Relaxed structures: PtSnSe

The outermost plane of Sn on both faces of a (100) film of PtSnSe was replaced by Si, Ge or Pb. The film has 18 atoms in its cell. They relaxed, at the in-plane lattice that an earlier step gave it.

A (100) film of PtSnSe, about 9 Å thick, relaxed in PBEsol:
18
Lattice="6.2834 0 0 0 6.2521 0 0 0 20.8169" pbc="T T F"
Se 0.684 0.835 6.501
Sn 3.704 2.192 6.767
Pt 1.389 3.09 7.384
Pt 4.783 0.029 7.462
Se 5.426 3.92 7.806
Sn 2.294 5.516 7.959
Se 5.53 0.826 9.704
Sn 2.364 2.364 9.738
Pt 4.779 3.146 10.35
Pt 1.505 0.02 10.467
Se 0.754 3.952 11.112
Sn 3.92 5.49 11.079
Sn 3.99 2.39 12.858
Se 0.858 0.794 13.011
Pt 1.5 3.155 13.355
Pt 4.894 6.216 13.433
Sn 2.579 5.318 14.05
Se 5.599 3.961 14.316

A (100) film of PtSnSe, about 9 Å thick, relaxed in r2SCAN:
18
Lattice="6.2834 0 0 0 6.2521 0 0 0 20.8169" pbc="T T F"
Se 0.718 0.815 6.434
Sn 3.747 2.21 6.68
Pt 1.436 3.089 7.349
Pt 4.792 0.043 7.405
Se 5.448 3.912 7.758
Sn 2.317 5.524 7.906
Se 5.517 0.81 9.691
Sn 2.366 2.375 9.718
Pt 1.524 0.015 10.412
Pt 4.759 3.141 10.404
Se 0.766 3.936 11.126
Sn 3.918 5.501 11.099
Sn 3.966 2.398 12.91
Se 0.836 0.786 13.059
Pt 1.492 3.169 13.412
Pt 4.848 6.215 13.468
Sn 2.536 5.336 14.137
Se 5.566 3.941 14.383

A (100) film of PtSnSe, about 9 Å thick, with Si for the outermost Sn, relaxed in PBEsol:
18
Lattice="6.2834 0 0 0 6.2521 0 0 0 20.8185" pbc="T T F"
Se 0.605 0.853 6.504
Si 3.671 2.248 7.222
Pt 4.63 0.195 7.424
Pt 1.471 3.025 7.397
Se 5.359 3.923 7.637
Sn 2.219 5.529 7.923
Se 5.57 0.767 9.717
Sn 2.334 2.303 9.834
Pt 4.777 3.076 10.298
Pt 1.506 6.202 10.52
Sn 3.949 5.429 10.984
Se 0.713 3.893 11.101
Sn 4.064 2.403 12.896
Se 0.924 0.797 13.182
Pt 1.653 3.321 13.395
Pt 4.812 6.151 13.421
Si 2.612 5.374 13.597
Se 5.679 3.979 14.315

A (100) film of PtSnSe, about 9 Å thick, with Si for the outermost Sn, relaxed in r2SCAN:
18
Lattice="6.2834 0 0 0 6.2521 0 0 0 20.8185" pbc="T T F"
Se 0.682 0.864 6.4
Si 3.778 2.308 7.075
Pt 4.688 0.256 7.319
Pt 1.577 3.035 7.309
Se 5.43 3.962 7.299
Sn 2.313 5.536 7.761
Se 5.551 0.704 9.729
Sn 2.357 2.262 9.784
Pt 1.536 6.117 10.319
Pt 4.747 2.991 10.499
Sn 3.926 5.388 11.035
Se 0.732 3.83 11.089
Sn 3.97 2.41 13.058
Se 0.853 0.836 13.52
Pt 1.595 3.382 13.499
Pt 4.707 6.161 13.51
Si 2.505 5.434 13.743
Se 5.602 3.99 14.418

A (100) film of PtSnSe, about 9 Å thick, with Ge for the outermost Sn, relaxed in PBEsol:
18
Lattice="6.2834 0 0 0 6.2521 0 0 0 20.8185" pbc="T T F"
Se 0.639 0.843 6.506
Ge 3.67 2.205 7.079
Pt 4.697 0.11 7.444
Pt 1.425 3.053 7.391
Se 5.394 3.93 7.69
Sn 2.244 5.522 7.942
Se 5.555 0.802 9.714
Sn 2.346 2.338 9.798
Pt 4.778 3.115 10.318
Pt 1.506 6.241 10.5
Sn 3.938 5.464 11.021
Se 0.728 3.928 11.105
Sn 4.04 2.396 12.876
Se 0.889 0.804 13.128
Pt 1.587 3.236 13.374
Pt 4.859 6.179 13.427
Ge 2.614 5.331 13.74
Se 5.644 3.969 14.312

A (100) film of PtSnSe, about 9 Å thick, with Ge for the outermost Sn, relaxed in r2SCAN:
18
Lattice="6.2834 0 0 0 6.2521 0 0 0 20.8185" pbc="T T F"
Se 0.688 0.839 6.422
Ge 3.739 2.241 6.988
Pt 1.496 3.056 7.33
Pt 4.726 0.144 7.363
Se 5.442 3.946 7.497
Sn 2.298 5.527 7.832
Se 5.543 0.766 9.714
Sn 2.354 2.326 9.766
Pt 4.751 3.072 10.444
Pt 1.532 6.198 10.374
Se 0.74 3.892 11.105
Sn 3.929 5.453 11.052
Sn 3.985 2.401 12.987
Se 0.841 0.82 13.321
Pt 1.557 3.27 13.455
Pt 4.788 6.182 13.489
Ge 2.544 5.367 13.831
Se 5.595 3.965 14.396

A (100) film of PtSnSe, about 9 Å thick, with Pb for the outermost Sn, relaxed in PBEsol:
18
Lattice="6.2834 0 0 0 6.2521 0 0 0 20.8185" pbc="T T F"
Pb 3.696 2.198 6.425
Se 0.684 0.857 6.519
Pt 1.364 3.111 7.401
Pt 4.804 0.024 7.506
Se 5.388 3.897 7.895
Sn 2.305 5.51 7.975
Se 5.486 0.822 9.723
Sn 2.403 2.346 9.66
Pt 1.496 0.026 10.45
Pt 4.788 3.152 10.368
Se 0.798 3.948 11.096
Sn 3.88 5.472 11.158
Sn 3.979 2.384 12.844
Se 0.895 0.771 12.924
Pt 1.479 3.15 13.313
Pt 4.92 6.238 13.418
Se 5.599 3.983 14.299
Pb 2.587 5.324 14.394

A (100) film of PtSnSe, about 9 Å thick, with Pb for the outermost Sn, relaxed in r2SCAN:
18
Lattice="6.2834 0 0 0 6.2521 0 0 0 20.8185" pbc="T T F"
Pb 3.783 2.199 6.34
Se 0.774 0.821 6.444
Pt 1.446 3.099 7.356
Pt 4.856 0.018 7.466
Se 5.436 3.876 7.861
Sn 2.353 5.512 7.949
Se 5.472 0.837 9.701
Sn 2.396 2.383 9.652
Pt 1.521 0.046 10.411
Pt 4.762 3.172 10.407
Se 0.811 3.963 11.118
Sn 3.887 5.509 11.166
Sn 3.931 2.386 12.869
Se 0.847 0.75 12.957
Pt 1.427 3.144 13.352
Pt 4.837 6.225 13.462
Se 5.51 3.947 14.374
Pb 2.5 5.325 14.478
